Relaxed structures: P63/mmc Ta2AlC(0001) on I4/mmm In(101)

9 cells of Ta2AlC(0001) on 7 of In(101), with [2-1-10] along [15-1]; the film is strained by −4.3% and −4.9% in the plane and +3.2% along its normal. The learned potential PET-MAD placed the film on the substrate, for up to three pairs of terminations. DFT then relaxed up to 6 Å on each side of the interface, with the rest of the substrate held and the rest of the film rigid, and the same atoms of each slab alone.

The interface (18 Al, 18 C, 35 In and 36 Ta atoms), relaxed in r2SCAN+rVV10:
107
Lattice="-8.2675 2.8819 0 -6.614 -5.7638 0 0 0 38.4" pbc="T T F"
In -8.268 -4.714 6.592
In -13.228 -1.832 6.592
In -9.921 -1.832 6.592
In -6.614 -1.832 6.592
In -3.307 -1.832 6.592
In -8.268 1.05 6.592
In -4.96 1.05 6.592
In -6.614 -5.7 9.3
In -11.574 -2.818 9.3
In -8.267 -2.818 9.3
In -4.96 -2.818 9.3
In -9.921 0.064 9.3
In -6.614 0.064 9.3
In -3.307 0.064 9.3
In -9.921 -3.795 11.931
In -6.614 -3.795 11.931
In -11.575 -0.913 11.931
In -8.268 -0.913 11.931
In -4.96 -0.913 11.931
In -1.653 -0.913 11.931
In -6.614 1.969 11.931
In -9.817 -1.925 14.499
In -6.494 -1.729 14.504
In -8.303 1.061 14.507
In -13.179 -1.828 14.646
In -8.201 -4.677 14.723
In -3.248 -1.828 14.728
In -4.864 1.065 14.676
In -7.1 -2.171 17.349
In -6.795 -5.088 17.361
In -11.948 -3.345 17.355
In -4.259 -2.926 17.36
In -9.853 -1.268 17.364
In -3.258 0.049 17.39
In -7.725 0.701 17.367
Ta -6.027 -3.461 19.821
Ta -11.543 -1.556 19.811
Ta -7.132 2.289 19.819
Ta -8.78 -2.517 19.858
Ta -3.823 -1.533 19.889
Ta -6.568 -0.578 19.853
Ta -9.346 0.374 19.868
Ta -1.628 0.37 19.892
Ta -4.363 1.327 19.88
C -7.663 -3.789 21.146
C -10.428 -2.824 21.142
C -13.182 -1.865 21.125
C -5.466 -1.866 21.149
C -8.219 -0.905 21.127
C -10.985 0.05 21.142
C -6.015 1.022 21.146
C -8.769 1.977 21.146
C -3.26 0.058 21.185
Ta -6.549 -5.065 22.45
Ta -9.308 -4.097 22.467
Ta -4.351 -3.15 22.451
Ta -12.068 -3.138 22.451
Ta -7.105 -2.185 22.458
Ta -9.859 -1.223 22.456
Ta -2.142 -1.228 22.468
Ta -4.91 -0.262 22.468
Ta -7.657 0.699 22.457
Al -6.02 -3.469 24.745
Al -8.776 -2.509 24.745
Al -11.531 -1.548 24.745
Al -3.815 -1.548 24.745
Al -6.571 -0.588 24.745
Al -9.327 0.373 24.745
Al -1.611 0.373 24.745
Al -4.366 1.334 24.745
Al -7.122 2.294 24.745
Ta -6.565 -5.068 27.019
Ta -9.321 -4.108 27.019
Ta -12.076 -3.147 27.019
Ta -4.36 -3.147 27.019
Ta -7.116 -2.186 27.019
Ta -9.872 -1.226 27.019
Ta -2.155 -1.226 27.019
Ta -4.911 -0.265 27.019
Ta -7.667 0.695 27.019
C -7.665 -3.784 28.328
C -10.421 -2.824 28.328
C -13.177 -1.863 28.328
C -5.461 -1.863 28.328
C -8.217 -0.903 28.328
C -10.973 0.058 28.328
C -3.256 0.058 28.328
C -6.012 1.019 28.328
C -8.768 1.979 28.328
Ta -6.009 -3.463 29.632
Ta -8.765 -2.502 29.632
Ta -11.521 -1.541 29.632
Ta -3.804 -1.541 29.632
Ta -6.56 -0.581 29.632
Ta -9.316 0.38 29.632
Ta -1.6 0.38 29.632
Ta -4.356 1.341 29.632
Ta -7.111 2.301 29.632
Al -6.562 -5.062 31.89
Al -9.318 -4.102 31.89
Al -12.074 -3.141 31.89
Al -4.358 -3.141 31.89
Al -7.114 -2.181 31.89
Al -9.869 -1.22 31.89
Al -2.153 -1.22 31.89
Al -4.909 -0.259 31.89
Al -7.665 0.701 31.89

The strained slab of P63/mmc Ta2AlC(0001) alone (18 Al, 18 C and 36 Ta atoms), relaxed in r2SCAN+rVV10:
72
Lattice="-8.2675 2.8819 0 -6.614 -5.7638 0 0 0 25.6" pbc="T T F"
Ta -6.059 -3.471 6.811
Ta -8.815 -2.51 6.811
Ta -11.571 -1.55 6.811
Ta -3.854 -1.55 6.811
Ta -6.61 -0.589 6.811
Ta -9.366 0.372 6.811
Ta -1.65 0.372 6.811
Ta -4.406 1.332 6.811
Ta -7.162 2.293 6.811
C -7.693 -3.788 8.093
C -10.449 -2.828 8.093
C -13.205 -1.867 8.093
C -5.489 -1.867 8.093
C -8.244 -0.907 8.093
C -11 0.054 8.093
C -3.284 0.054 8.093
C -6.04 1.015 8.093
C -8.796 1.975 8.093
Ta -6.574 -5.067 9.404
Ta -9.33 -4.107 9.404
Ta -12.086 -3.146 9.404
Ta -4.369 -3.146 9.404
Ta -7.125 -2.185 9.404
Ta -9.881 -1.225 9.404
Ta -2.165 -1.225 9.404
Ta -4.921 -0.264 9.404
Ta -7.676 0.696 9.404
Al -6.042 -3.472 11.687
Al -8.798 -2.511 11.687
Al -11.554 -1.551 11.687
Al -3.838 -1.551 11.687
Al -6.593 -0.59 11.687
Al -9.349 0.371 11.687
Al -1.633 0.371 11.687
Al -4.389 1.331 11.687
Al -7.145 2.292 11.687
Ta -6.587 -5.071 13.961
Ta -9.343 -4.11 13.961
Ta -12.099 -3.15 13.961
Ta -4.383 -3.15 13.961
Ta -7.138 -2.189 13.961
Ta -9.894 -1.228 13.961
Ta -2.178 -1.228 13.961
Ta -4.934 -0.268 13.961
Ta -7.69 0.693 13.961
C -7.688 -3.787 15.27
C -10.444 -2.826 15.27
C -13.2 -1.866 15.27
C -5.483 -1.866 15.27
C -8.239 -0.905 15.27
C -10.995 0.056 15.27
C -3.279 0.056 15.27
C -6.035 1.016 15.27
C -8.79 1.977 15.27
Ta -6.032 -3.465 16.574
Ta -8.787 -2.504 16.574
Ta -11.543 -1.544 16.574
Ta -3.827 -1.544 16.574
Ta -6.583 -0.583 16.574
Ta -9.338 0.377 16.574
Ta -1.622 0.377 16.574
Ta -4.378 1.338 16.574
Ta -7.134 2.299 16.574
Al -6.585 -5.065 18.832
Al -9.341 -4.104 18.832
Al -12.097 -3.144 18.832
Al -4.38 -3.144 18.832
Al -7.136 -2.183 18.832
Al -9.892 -1.223 18.832
Al -2.175 -1.223 18.832
Al -4.931 -0.262 18.832
Al -7.687 0.699 18.832
